Relaxed surfaces of LiCsB2C14 (Pmmm)

Miller indices refer to the conventional cell with roughly a = 5.0 Å, b = 8.7 Å, c = 9.9 Å. A slab's termination, or an adsorbate's site, needn't be the most stable one. Unless it was free, the lattice is the bulk crystal's, which may come from another functional.

A (001) slab (16 B, 112 C, 8 Cs and 8 Li atoms), relaxed in r2SCAN:
144
Lattice="8.7332 0 0 0 10.0922 0 0 0 36.1015" pbc="T T F"
Cs 4.367 7.532 8.41
Cs 0 2.489 8.463
C 3.65 1.23 11.185
C 5.083 1.23 11.185
C 2.914 2.486 11.215
C 5.82 2.486 11.215
C 3.65 3.741 11.185
C 5.083 3.741 11.185
B 1.465 5.009 11.168
C 2.965 5.007 11.177
C 5.768 5.007 11.177
B 7.268 5.009 11.168
C 0.715 6.321 11.166
C 3.648 6.272 11.208
C 5.086 6.272 11.208
C 8.018 6.321 11.166
C 1.454 7.532 11.185
C 2.906 7.532 11.214
C 5.827 7.532 11.214
C 7.28 7.532 11.185
C 0.715 8.743 11.167
C 8.018 8.743 11.167
C 3.648 8.792 11.208
C 5.086 8.792 11.208
B 1.465 10.055 11.168
C 2.965 10.057 11.177
C 5.768 10.057 11.177
B 7.268 10.055 11.168
C 0.719 1.275 11.256
C 8.014 1.275 11.256
C 1.462 2.486 11.278
C 7.271 2.486 11.278
C 0.719 3.697 11.256
C 8.014 3.697 11.256
Li 4.367 2.488 13.1
Li 0 5.037 13.101
Li 4.367 7.534 13.119
Li 0 10.031 13.101
C 3.649 1.233 15.046
C 5.084 1.233 15.046
C 0.717 1.279 15.024
C 8.016 1.279 15.024
C 1.457 2.49 15.023
C 2.909 2.49 15.033
C 5.824 2.49 15.033
C 7.276 2.49 15.023
C 0.717 3.7 15.024
C 3.649 3.747 15.045
C 5.084 3.747 15.045
C 8.016 3.7 15.024
B 1.466 5.012 15.043
B 7.267 5.012 15.043
C 0.717 6.325 15.023
C 3.649 6.279 15.047
C 5.084 6.279 15.047
C 8.016 6.325 15.023
C 1.457 7.536 15.022
C 2.909 7.536 15.034
C 5.824 7.536 15.034
C 7.276 7.536 15.022
C 0.717 8.747 15.024
C 8.016 8.747 15.024
C 3.649 8.793 15.047
C 5.084 8.793 15.047
B 1.466 10.059 15.043
B 7.267 10.059 15.043
C 2.966 5.013 15.059
C 5.768 5.013 15.059
C 2.966 10.059 15.06
C 5.768 10.059 15.06
Cs 4.367 2.494 18.05
Cs 0 5.012 18.051
Cs 4.367 7.541 18.052
Cs 0 10.058 18.051
C 2.966 5.013 21.042
C 5.768 5.013 21.042
C 2.966 10.059 21.042
C 5.768 10.059 21.042
C 3.649 1.232 21.055
C 5.084 1.232 21.055
C 0.717 1.279 21.078
C 8.016 1.279 21.078
C 1.457 2.49 21.079
C 2.909 2.49 21.068
C 5.824 2.49 21.068
C 7.276 2.49 21.079
C 0.717 3.701 21.077
C 3.649 3.747 21.055
C 5.084 3.747 21.055
C 8.016 3.701 21.077
B 1.466 5.013 21.058
B 7.267 5.013 21.058
C 0.717 6.325 21.078
C 3.649 6.279 21.056
C 5.084 6.279 21.056
C 8.016 6.325 21.078
C 1.457 7.536 21.079
C 2.909 7.536 21.069
C 5.824 7.536 21.069
C 7.276 7.536 21.079
C 0.717 8.747 21.078
C 8.016 8.747 21.078
C 3.649 8.793 21.056
C 5.084 8.793 21.056
B 1.466 10.059 21.059
B 7.267 10.059 21.059
Li 4.367 2.488 22.983
Li 0 4.985 23
Li 4.367 7.534 23.001
Li 0 10.083 23.001
C 0.719 6.321 24.846
C 8.014 6.321 24.846
C 1.462 7.532 24.824
C 7.271 7.532 24.824
C 0.719 8.743 24.845
C 8.014 8.743 24.845
C 3.648 1.226 24.894
C 5.086 1.226 24.894
C 0.715 1.275 24.935
C 8.018 1.275 24.935
C 1.454 2.486 24.916
C 2.906 2.486 24.888
C 5.827 2.486 24.888
C 7.28 2.486 24.916
C 0.715 3.696 24.935
C 3.648 3.745 24.894
C 5.086 3.745 24.894
C 8.018 3.696 24.935
B 1.465 5.009 24.933
C 2.965 5.011 24.925
C 5.768 5.011 24.925
B 7.268 5.009 24.933
C 3.65 6.277 24.916
C 5.083 6.277 24.916
C 2.914 7.532 24.886
C 5.82 7.532 24.886
C 3.65 8.787 24.916
C 5.083 8.787 24.916
B 1.465 10.055 24.933
C 2.965 10.053 24.925
C 5.768 10.053 24.925
B 7.268 10.055 24.933
Cs 0 7.535 27.639
Cs 4.367 2.486 27.692

A (110) slab (12 B, 84 C, 6 Cs and 6 Li atoms), relaxed in r2SCAN with the first 40 atoms held:
108
Lattice="9.8607 0 0 0 10.0862 0 0 0 29.4875" pbc="T T F"
Li 0 2.525 12.559
Cs 4.93 2.525 12.559
Li 0 7.568 12.559
Cs 4.93 7.568 12.559
B 1.925 1.255 13.293
B 7.935 1.255 13.293
C 1.905 3.802 13.337
C 7.956 3.802 13.337
C 1.912 6.305 13.289
C 7.948 6.305 13.289
C 1.925 8.817 13.289
C 7.935 8.817 13.289
C 1.903 5.049 14.014
C 7.958 5.049 14.014
C 1.925 7.576 14.006
C 7.935 7.576 14.006
C 1.939 10.043 14.043
C 7.922 10.043 14.043
C 1.905 2.56 14.054
C 7.956 2.56 14.054
C 1.905 5.013 15.434
C 7.956 5.013 15.434
C 1.939 7.617 15.445
C 7.922 7.617 15.445
C 1.903 2.525 15.473
C 7.958 2.525 15.473
C 1.925 10.084 15.481
C 7.935 10.084 15.481
C 1.912 1.268 16.199
C 7.948 1.268 16.199
C 1.905 3.772 16.151
C 7.956 3.772 16.151
B 1.925 6.319 16.195
B 7.935 6.319 16.195
C 1.925 8.842 16.198
C 7.935 8.842 16.198
Li 0 0.006 16.928
Cs 4.93 0.006 16.928
Li 0 5.049 16.928
Cs 4.93 5.049 16.928
Li 0 2.539 7.768
B 0.836 8.817 9.14
B 9.025 8.817 9.14
Cs 4.93 4.872 9.326
C 0.716 1.285 9.404
C 9.145 1.285 9.404
C 0.731 3.802 9.409
C 9.129 3.802 9.409
C 0.714 6.282 9.412
C 9.147 6.282 9.412
Cs 4.93 9.929 9.351
C 1.368 0.019 9.737
C 8.492 0.019 9.737
C 1.322 2.534 9.793
C 8.538 2.534 9.793
C 1.323 5.059 9.81
C 8.538 5.059 9.81
C 1.361 7.531 9.766
C 8.5 7.531 9.766
C 1.994 2.478 11.057
C 7.867 2.478 11.057
C 1.964 5.101 11.096
C 7.897 5.101 11.096
C 1.856 7.576 11.114
C 8.005 7.576 11.114
C 1.877 10.08 11.078
C 7.984 10.08 11.078
C 2.013 1.234 11.776
C 7.848 1.234 11.776
B 2.069 3.79 11.828
B 7.792 3.79 11.828
C 1.957 6.329 11.846
C 7.903 6.329 11.846
C 1.956 8.834 11.826
C 7.904 8.834 11.826
C 1.957 1.249 17.639
C 7.904 1.249 17.639
B 2.043 3.791 17.655
B 7.817 3.791 17.655
C 1.985 6.338 17.705
C 7.876 6.338 17.705
C 1.941 8.824 17.653
C 7.919 8.824 17.653
C 1.846 0 18.362
C 8.015 0 18.362
C 1.968 2.473 18.377
C 7.893 2.473 18.377
C 1.947 5.105 18.421
C 7.914 5.105 18.421
C 1.856 7.578 18.404
C 8.005 7.578 18.404
C 1.316 2.521 19.643
C 8.545 2.521 19.643
C 1.345 0.041 19.696
C 8.515 0.041 19.696
C 1.313 5.063 19.7
C 8.547 5.063 19.7
C 1.339 7.55 19.726
C 8.522 7.55 19.726
C 0.72 3.787 20.049
C 9.141 3.787 20.049
C 0.725 1.298 20.059
C 9.135 1.298 20.059
C 0.718 6.289 20.107
C 9.143 6.289 20.107
B 0.824 8.847 20.326
B 9.037 8.847 20.326
Li 0 2.502 21.766

A (110) slab (12 B, 84 C, 6 Cs and 6 Li atoms), relaxed in r2SCAN with the first 40 atoms held:
108
Lattice="9.8607 0 0 0 10.0862 0 0 0 29.4875" pbc="T T F"
Li 0 2.525 12.559
Cs 4.93 2.525 12.559
Li 0 7.568 12.559
Cs 4.93 7.568 12.559
B 1.925 1.255 13.293
B 7.935 1.255 13.293
C 1.905 3.802 13.337
C 7.956 3.802 13.337
C 1.912 6.305 13.289
C 7.948 6.305 13.289
C 1.925 8.817 13.289
C 7.935 8.817 13.289
C 1.903 5.049 14.014
C 7.958 5.049 14.014
C 1.925 7.576 14.006
C 7.935 7.576 14.006
C 1.939 10.043 14.043
C 7.922 10.043 14.043
C 1.905 2.56 14.054
C 7.956 2.56 14.054
C 1.905 5.013 15.434
C 7.956 5.013 15.434
C 1.939 7.617 15.445
C 7.922 7.617 15.445
C 1.903 2.525 15.473
C 7.958 2.525 15.473
C 1.925 10.084 15.481
C 7.935 10.084 15.481
C 1.912 1.268 16.199
C 7.948 1.268 16.199
C 1.905 3.772 16.151
C 7.956 3.772 16.151
B 1.925 6.319 16.195
B 7.935 6.319 16.195
C 1.925 8.842 16.198
C 7.935 8.842 16.198
Li 0 0.006 16.928
Cs 4.93 0.006 16.928
Li 0 5.049 16.928
Cs 4.93 5.049 16.928
Li 0 2.541 7.757
B 0.834 8.817 9.143
B 9.027 8.817 9.143
Cs 4.93 4.866 9.252
Cs 4.93 9.925 9.261
C 0.717 1.285 9.402
C 9.143 1.285 9.402
C 0.73 3.801 9.411
C 9.131 3.801 9.411
C 0.714 6.282 9.412
C 9.147 6.282 9.412
C 1.367 0.019 9.739
C 8.494 0.019 9.739
C 1.321 2.533 9.794
C 8.54 2.533 9.794
C 1.322 5.059 9.811
C 8.538 5.059 9.811
C 1.36 7.531 9.768
C 8.5 7.531 9.768
C 1.989 2.477 11.059
C 7.871 2.477 11.059
C 1.964 5.101 11.096
C 7.896 5.101 11.096
C 1.855 7.575 11.115
C 8.005 7.575 11.115
C 1.878 10.08 11.078
C 7.983 10.08 11.078
C 2.011 1.234 11.777
C 7.85 1.234 11.777
B 2.066 3.79 11.829
B 7.795 3.79 11.829
C 1.957 6.329 11.846
C 7.904 6.329 11.846
C 1.956 8.834 11.827
C 7.904 8.834 11.827
C 1.956 1.249 17.638
C 7.904 1.249 17.638
B 2.043 3.791 17.655
B 7.817 3.791 17.655
C 1.985 6.338 17.706
C 7.876 6.338 17.706
C 1.942 8.824 17.653
C 7.919 8.824 17.653
C 1.846 0 18.362
C 8.014 0 18.362
C 1.967 2.474 18.376
C 7.894 2.474 18.376
C 1.946 5.105 18.421
C 7.915 5.105 18.421
C 1.856 7.578 18.404
C 8.004 7.578 18.404
C 1.316 2.522 19.644
C 8.545 2.522 19.644
C 1.347 0.042 19.696
C 8.514 0.042 19.696
C 1.313 5.063 19.7
C 8.548 5.063 19.7
C 1.34 7.55 19.726
C 8.521 7.55 19.726
C 0.726 1.298 20.059
C 9.135 1.298 20.059
C 0.72 3.787 20.051
C 9.14 3.787 20.051
C 0.718 6.289 20.107
C 9.143 6.289 20.107
B 0.825 8.847 20.325
B 9.036 8.847 20.325
Li 0 2.503 21.766

A (001) slab (8 B, 56 C, 4 Cs and 4 Li atoms), relaxed in r2SCAN with the first 38 atoms held:
72
Lattice="5.0461 0 0 0 8.7332 0 0 0 36.1015" pbc="T T F"
Li 0 0 13.12
Li 2.523 4.367 13.12
C 1.312 0.717 15.025
C 3.734 0.717 15.025
B 0 1.466 15.046
C 2.523 1.458 15.023
C 2.523 2.909 15.033
C 1.266 3.65 15.046
C 3.78 3.65 15.046
C 1.266 5.084 15.046
C 3.78 5.084 15.046
C 2.523 5.825 15.033
B 0 7.267 15.046
C 2.523 7.275 15.023
C 1.312 8.016 15.025
C 3.734 8.016 15.025
C 0 2.966 15.06
C 0 5.768 15.06
Cs 0 0 18.051
Cs 2.523 4.367 18.051
C 0 2.966 21.042
C 0 5.768 21.042
C 1.312 0.717 21.076
C 3.734 0.717 21.076
B 0 1.466 21.056
C 2.523 1.458 21.079
C 2.523 2.909 21.069
C 1.266 3.65 21.056
C 3.78 3.65 21.056
C 1.266 5.084 21.056
C 3.78 5.084 21.056
C 2.523 5.825 21.069
B 0 7.267 21.056
C 2.523 7.275 21.079
C 1.312 8.016 21.076
C 3.734 8.016 21.076
Li 0 0 22.981
Li 2.523 4.367 22.981
Cs 2.523 4.367 8.444
C 1.314 0.715 11.183
C 3.732 0.715 11.183
B 0 1.462 11.154
C 2.523 1.452 11.213
C 2.523 2.907 11.241
C 0 2.963 11.193
C 1.265 3.648 11.235
C 3.781 3.648 11.235
C 1.265 5.085 11.235
C 3.781 5.085 11.235
C 0 5.771 11.193
C 2.523 5.826 11.241
B 0 7.271 11.154
C 2.523 7.281 11.213
C 1.314 8.019 11.183
C 3.732 8.019 11.183
C 1.312 0.719 24.845
C 3.734 0.719 24.845
C 1.312 8.014 24.845
C 3.734 8.014 24.845
B 0 1.471 24.861
C 2.523 1.461 24.867
C 2.523 2.912 24.913
C 0 2.969 24.918
C 1.267 3.65 24.933
C 3.779 3.65 24.933
C 1.267 5.083 24.933
C 3.779 5.083 24.933
C 0 5.765 24.918
C 2.523 5.821 24.913
B 0 7.262 24.861
C 2.523 7.272 24.867
Cs 0 0 27.642

A (010) slab (16 B, 112 C, 8 Cs and 8 Li atoms), relaxed in r2SCAN with the first 76 atoms held:
144
Lattice="5.0461 0 0 0 19.7215 0 0 0 33.8464" pbc="T T F"
Li 2.523 0 12.557
Cs 2.523 4.93 12.557
Li 2.523 9.861 12.557
Cs 2.523 14.791 12.557
C 1.266 1.925 13.274
C 3.78 1.925 13.274
C 1.266 7.935 13.274
C 3.78 7.935 13.274
C 1.266 11.786 13.274
C 3.78 11.786 13.274
C 1.266 17.796 13.274
C 3.78 17.796 13.274
C 0 1.939 13.958
C 2.523 1.912 14.015
C 0 7.922 13.958
C 2.523 7.948 14.015
C 0 11.8 13.958
C 2.523 11.773 14.015
C 0 17.782 13.958
C 2.523 17.809 14.015
B 0 1.925 15.457
C 2.523 1.903 15.465
B 0 7.935 15.457
C 2.523 7.958 15.465
B 0 11.786 15.457
C 2.523 11.763 15.465
B 0 17.796 15.457
C 2.523 17.819 15.465
C 1.312 1.905 16.206
C 3.734 1.905 16.206
C 1.312 7.956 16.206
C 3.734 7.956 16.206
C 1.312 11.766 16.206
C 3.734 11.766 16.206
C 1.312 17.817 16.206
C 3.734 17.817 16.206
Li 0 0 16.923
Cs 0 4.93 16.923
Li 0 9.861 16.923
Cs 0 14.791 16.923
C 1.312 1.905 17.64
C 3.734 1.905 17.64
C 1.312 7.956 17.64
C 3.734 7.956 17.64
C 1.312 11.766 17.64
C 3.734 11.766 17.64
C 1.312 17.817 17.64
C 3.734 17.817 17.64
B 0 1.925 18.389
C 2.523 1.903 18.381
B 0 7.935 18.389
C 2.523 7.958 18.381
B 0 11.786 18.389
C 2.523 11.763 18.381
B 0 17.796 18.389
C 2.523 17.819 18.381
C 2.523 1.912 19.832
C 2.523 7.948 19.832
C 2.523 11.773 19.832
C 2.523 17.809 19.832
C 0 1.939 19.889
C 0 7.922 19.889
C 0 11.8 19.889
C 0 17.782 19.889
C 1.266 1.925 20.573
C 3.78 1.925 20.573
C 1.266 7.935 20.573
C 3.78 7.935 20.573
C 1.266 11.786 20.573
C 3.78 11.786 20.573
C 1.266 17.796 20.573
C 3.78 17.796 20.573
Li 2.523 0 21.29
Cs 2.523 4.93 21.29
Li 2.523 9.861 21.29
Cs 2.523 14.791 21.29
Cs 0 9.861 6.531
Li 0 0 7.864
C 1.315 0.721 9.364
C 3.731 0.721 9.364
C 1.317 9.145 9.36
C 3.729 9.145 9.36
C 1.317 10.576 9.36
C 3.729 10.576 9.36
C 1.315 19.001 9.364
C 3.731 19.001 9.364
B 0 1.384 9.742
B 0 8.497 9.744
B 0 11.225 9.744
B 0 18.337 9.742
C 2.523 1.31 9.824
C 2.523 8.556 9.82
C 2.523 11.165 9.82
C 2.523 18.412 9.824
C 2.523 1.895 11.125
C 0 1.995 11.137
C 0 7.882 11.136
C 2.523 7.967 11.127
C 0 11.839 11.136
C 2.523 11.755 11.127
C 0 17.726 11.137
C 2.523 17.827 11.125
C 1.26 1.99 11.846
C 3.786 1.99 11.846
C 1.261 7.878 11.845
C 3.785 7.878 11.845
C 1.261 11.844 11.845
C 3.785 11.844 11.845
C 1.26 17.731 11.846
C 3.786 17.731 11.846
C 1.261 1.983 22.001
C 3.785 1.983 22.001
C 1.26 7.87 22.001
C 3.786 7.87 22.001
C 1.26 11.851 22.001
C 3.786 11.851 22.001
C 1.261 17.739 22.001
C 3.785 17.739 22.001
C 2.523 1.894 22.72
C 0 1.979 22.711
C 0 7.865 22.71
C 2.523 7.966 22.721
C 2.523 11.756 22.721
C 0 11.856 22.71
C 0 17.743 22.711
C 2.523 17.828 22.72
C 2.523 1.305 24.026
C 2.523 8.551 24.023
C 2.523 11.171 24.023
C 2.523 18.417 24.026
B 0 1.364 24.103
B 0 8.476 24.105
B 0 11.245 24.105
B 0 18.357 24.103
C 1.317 0.715 24.487
C 3.729 0.715 24.487
C 1.315 9.14 24.483
C 3.731 9.14 24.483
C 1.315 10.582 24.483
C 3.731 10.582 24.483
C 1.317 19.006 24.487
C 3.729 19.006 24.487
Li 0 9.86 25.983
Cs 0 0 27.316

A (131) slab (20 B, 140 C, 10 Cs and 10 Li atoms), relaxed in r2SCAN with the first 70 atoms held:
180
Lattice="11.0769 0 0 4.1806 16.0586 0 0 0 28.5947" pbc="T T F"
C 0.553 1.034 12.326
B 10.492 3.708 12.34
C 9.876 5.088 12.342
C 8.773 7.677 12.311
B 8.193 9.073 12.322
C 7.032 11.737 12.33
C 6.471 13.084 12.32
C 5.318 15.755 12.343
C 13.531 12.181 12.55
C 7.641 0.103 12.606
C 7.052 1.416 12.641
C 5.935 4.134 12.606
C 5.381 5.441 12.57
C 4.186 8.181 12.638
C 3.636 9.49 12.603
C 12.967 13.504 12.592
Li 6.479 7.539 13.076
Li 14.108 15.569 13.076
C 9.322 5.589 13.549
C 8.773 6.898 13.514
C 7.024 10.944 13.545
C 5.907 13.663 13.51
C 5.318 14.976 13.546
C 11.069 1.575 13.56
C 10.504 2.898 13.602
C 7.577 9.638 13.581
C 6.488 1.995 13.832
C 5.926 3.342 13.821
B 4.766 6.006 13.829
C 4.186 7.402 13.841
C 3.083 9.991 13.81
B 13.544 11.371 13.811
C 12.406 14.045 13.826
C 11.821 15.382 13.809
Cs 3.24 1.395 14.297
Cs 10.868 9.424 14.297
C 11.069 0.795 14.763
C 9.915 3.467 14.785
C 9.331 4.804 14.769
B 8.193 7.478 14.783
C 7.577 8.858 14.785
C 6.474 11.447 14.754
B 5.894 12.843 14.765
C 4.734 15.507 14.773
C 6.488 1.215 15.035
C 5.342 3.873 15.049
C 3.636 7.904 15.049
C 3.083 9.211 15.013
C 12.414 13.259 15.046
C 11.232 15.95 14.993
C 4.753 5.185 15.084
C 12.964 11.951 15.081
Li 7.629 3.28 15.519
Li 4.181 11.309 15.519
C 10.504 1.374 15.953
C 9.915 2.687 15.989
C 8.77 5.345 16.003
C 8.206 6.668 16.045
C 7.024 9.359 15.992
C 6.474 10.667 15.957
C 5.279 13.407 16.024
C 4.725 14.714 15.988
C 5.926 1.756 16.269
C 5.342 3.093 16.252
C 4.189 5.764 16.274
C 3.628 7.111 16.264
B 13.544 9.776 16.272
C 12.964 11.171 16.284
C 11.861 13.76 16.253
B 11.245 15.14 16.254
Li 9.619 1.718 8.051
Cs 4.654 1.743 8.345
C 6.736 15.418 8.597
C 10.418 6.281 8.678
Cs 12.062 9.752 8.701
C 1.167 2.128 8.778
C 11.629 3.2 8.829
C 9.884 7.387 8.825
C 8.213 11.394 8.828
C 7.936 2.535 8.916
C 8.7 10.254 8.864
C 6.987 14.248 8.924
C 13.237 16.031 8.935
C 5.807 6.546 9.032
B 7.163 3.659 9.121
C 5.309 7.681 9.124
C 4.132 10.661 9.086
C 3.615 11.794 9.109
B 13.51 14.71 9.172
B 10.466 5.288 9.82
C 1.244 1.283 9.91
C 11.033 3.912 9.851
C 9.315 8.031 9.927
C 8.778 9.332 9.917
C 7.594 12.034 9.91
C 7.017 13.317 9.94
B 6.04 15.997 9.888
C 8.37 0.393 10.131
C 7.768 1.705 10.104
C 4.711 8.443 10.107
C 4.174 9.726 10.145
C 6.466 4.4 10.178
C 5.923 5.687 10.156
C 14.077 12.432 10.199
C 13.527 13.716 10.219
Li 8.773 3.734 10.698
Li 5.309 11.757 10.689
C 0.591 1.815 11.09
C 11.077 3.108 11.064
C 9.87 5.872 11.113
C 9.325 7.184 11.11
C 8.202 9.925 11.088
C 7.62 11.216 11.112
C 6.455 13.869 11.148
C 5.937 15.192 11.161
B 7.056 2.208 11.36
C 6.461 3.599 11.388
C 5.389 6.218 11.369
B 4.77 7.596 11.376
C 3.598 10.279 11.382
C 3.021 11.607 11.378
C 12.96 14.31 11.404
C 12.439 15.656 11.376
Cs 2.184 5.582 11.584
Cs 9.706 13.856 11.766
B 10.565 0.589 17.22
C 9.408 3.249 17.239
C 8.819 4.561 17.201
Cs 12.017 4.832 17.249
C 7.649 7.24 17.222
C 7.041 8.558 17.208
B 5.873 11.254 17.209
C 5.226 12.617 17.215
C 4.183 15.232 17.221
C 4.687 3.64 17.423
C 4.201 4.974 17.444
C 5.911 0.988 17.509
C 3.06 7.634 17.489
C 2.486 8.93 17.514
C 12.451 11.683 17.497
C 11.896 12.99 17.488
C 10.701 15.761 17.547
Li 5.376 7.047 17.938
Li 13.024 15.245 18.025
Cs 7.524 14.627 18.293
C 8.327 5.174 18.411
C 7.703 6.428 18.415
C 6.449 9.097 18.438
C 4.629 13.115 18.404
C 4.14 14.439 18.446
C 10.036 1.241 18.506
C 9.616 2.598 18.543
C 5.877 10.369 18.467
C 5.234 1.512 18.687
B 4.516 2.81 18.675
C 3.656 5.526 18.659
C 3.105 6.823 18.698
C 13.03 9.535 18.697
C 12.521 10.851 18.694
B 11.336 13.609 18.785
C 10.784 14.993 18.777
Cs 9.596 9.463 19.322
C 5.237 11.145 19.381
C 10.151 0.317 19.497
B 8.726 4.334 19.527
C 7.079 7.064 19.501
C 6.568 8.205 19.528
C 3.6 4.555 19.639
C 4.625 12.233 19.553
C 13.113 8.618 19.75
B 14.658 15.074 19.741
C 5.424 0.694 19.793
C 9.475 3.221 19.834
C 2.506 7.47 19.787
C 12.019 11.509 19.825
C 3.716 3.352 19.934
C 11.51 12.638 19.938
C 10.235 15.694 19.852
Li 13.785 12.99 20.206
Cs 0.837 2.128 21.421

A (131) slab (20 B, 140 C, 10 Cs and 10 Li atoms), relaxed in r2SCAN with the first 70 atoms held:
180
Lattice="11.0769 0 0 4.1806 16.0586 0 0 0 28.5947" pbc="T T F"
C 0.553 1.034 12.326
B 10.492 3.708 12.34
C 9.876 5.088 12.342
C 8.773 7.677 12.311
B 8.193 9.073 12.322
C 7.032 11.737 12.33
C 6.471 13.084 12.32
C 5.318 15.755 12.343
C 13.531 12.181 12.55
C 7.641 0.103 12.606
C 7.052 1.416 12.641
C 5.935 4.134 12.606
C 5.381 5.441 12.57
C 4.186 8.181 12.638
C 3.636 9.49 12.603
C 12.967 13.504 12.592
Li 6.479 7.539 13.076
Li 14.108 15.569 13.076
C 9.322 5.589 13.549
C 8.773 6.898 13.514
C 7.024 10.944 13.545
C 5.907 13.663 13.51
C 5.318 14.976 13.546
C 11.069 1.575 13.56
C 10.504 2.898 13.602
C 7.577 9.638 13.581
C 6.488 1.995 13.832
C 5.926 3.342 13.821
B 4.766 6.006 13.829
C 4.186 7.402 13.841
C 3.083 9.991 13.81
B 13.544 11.371 13.811
C 12.406 14.045 13.826
C 11.821 15.382 13.809
Cs 3.24 1.395 14.297
Cs 10.868 9.424 14.297
C 11.069 0.795 14.763
C 9.915 3.467 14.785
C 9.331 4.804 14.769
B 8.193 7.478 14.783
C 7.577 8.858 14.785
C 6.474 11.447 14.754
B 5.894 12.843 14.765
C 4.734 15.507 14.773
C 6.488 1.215 15.035
C 5.342 3.873 15.049
C 3.636 7.904 15.049
C 3.083 9.211 15.013
C 12.414 13.259 15.046
C 11.232 15.95 14.993
C 4.753 5.185 15.084
C 12.964 11.951 15.081
Li 7.629 3.28 15.519
Li 4.181 11.309 15.519
C 10.504 1.374 15.953
C 9.915 2.687 15.989
C 8.77 5.345 16.003
C 8.206 6.668 16.045
C 7.024 9.359 15.992
C 6.474 10.667 15.957
C 5.279 13.407 16.024
C 4.725 14.714 15.988
C 5.926 1.756 16.269
C 5.342 3.093 16.252
C 4.189 5.764 16.274
C 3.628 7.111 16.264
B 13.544 9.776 16.272
C 12.964 11.171 16.284
C 11.861 13.76 16.253
B 11.245 15.14 16.254
Li 9.61 1.708 8.045
Cs 4.651 1.748 8.332
Cs 12.071 9.765 8.61
C 6.743 15.421 8.599
C 10.421 6.281 8.677
C 1.16 2.126 8.779
C 11.621 3.197 8.824
C 9.893 7.389 8.83
C 8.224 11.397 8.832
C 7.934 2.533 8.915
C 8.713 10.258 8.866
C 6.994 14.251 8.926
C 13.226 16.023 8.932
C 5.804 6.546 9.03
B 7.165 3.66 9.125
C 5.299 7.679 9.126
C 4.113 10.65 9.071
C 3.616 11.801 9.095
B 13.518 14.707 9.174
C 11.028 3.909 9.849
B 10.462 5.286 9.818
C 1.242 1.281 9.91
C 9.323 8.034 9.929
C 8.787 9.336 9.92
C 7.6 12.036 9.912
C 7.023 13.319 9.941
B 6.043 15.998 9.889
C 8.369 0.39 10.13
C 7.769 1.705 10.103
C 4.704 8.445 10.107
C 4.165 9.729 10.143
C 6.466 4.402 10.178
C 5.921 5.688 10.155
C 14.081 12.426 10.198
C 13.535 13.714 10.222
Li 8.775 3.734 10.701
Li 5.305 11.751 10.664
C 0.59 1.814 11.09
C 11.075 3.107 11.063
C 9.87 5.871 11.113
C 9.327 7.185 11.111
C 8.205 9.926 11.09
C 7.623 11.217 11.113
C 6.457 13.87 11.149
C 5.939 15.192 11.162
B 7.057 2.208 11.361
C 6.462 3.6 11.389
C 5.389 6.219 11.369
B 4.771 7.598 11.376
C 3.596 10.278 11.382
C 14.094 11.605 11.377
C 12.964 14.309 11.404
C 12.44 15.655 11.376
Cs 2.185 5.594 11.56
Cs 9.713 13.842 11.767
B 10.565 0.588 17.22
C 9.407 3.25 17.239
C 8.82 4.563 17.203
Cs 12.018 4.856 17.18
C 7.645 7.24 17.221
C 7.044 8.559 17.209
B 5.871 11.252 17.208
C 5.223 12.615 17.213
C 4.181 15.231 17.221
C 4.683 3.638 17.422
C 4.195 4.972 17.443
C 5.912 0.987 17.508
C 3.054 7.633 17.487
C 2.48 8.929 17.512
C 12.445 11.68 17.495
C 11.894 12.989 17.487
C 10.703 15.762 17.548
Li 5.376 7.041 17.961
Li 13.022 15.238 18.014
Cs 7.532 14.598 18.308
C 8.328 5.181 18.411
C 7.699 6.436 18.415
C 6.452 9.092 18.438
C 4.623 13.11 18.403
C 4.134 14.435 18.444
C 10.031 1.238 18.505
C 9.604 2.595 18.544
C 5.874 10.364 18.464
C 5.232 1.51 18.685
B 4.509 2.805 18.672
C 3.637 5.522 18.655
C 3.088 6.819 18.693
C 13.014 9.528 18.692
C 12.504 10.843 18.688
B 11.338 13.61 18.785
C 10.789 14.995 18.778
Cs 9.611 9.36 19.427
C 5.227 11.137 19.375
C 10.139 0.313 19.493
B 8.714 4.336 19.526
C 7.086 7.064 19.515
C 6.548 8.2 19.533
C 3.575 4.55 19.635
C 4.619 12.228 19.551
C 13.084 8.611 19.75
B 14.647 15.069 19.736
C 5.425 0.692 19.789
C 9.437 3.205 19.834
C 2.481 7.463 19.78
C 11.999 11.501 19.819
C 3.7 3.347 19.921
C 11.503 12.636 19.938
C 10.239 15.693 19.856
Li 13.782 12.979 20.214
Cs 0.809 2.141 21.418
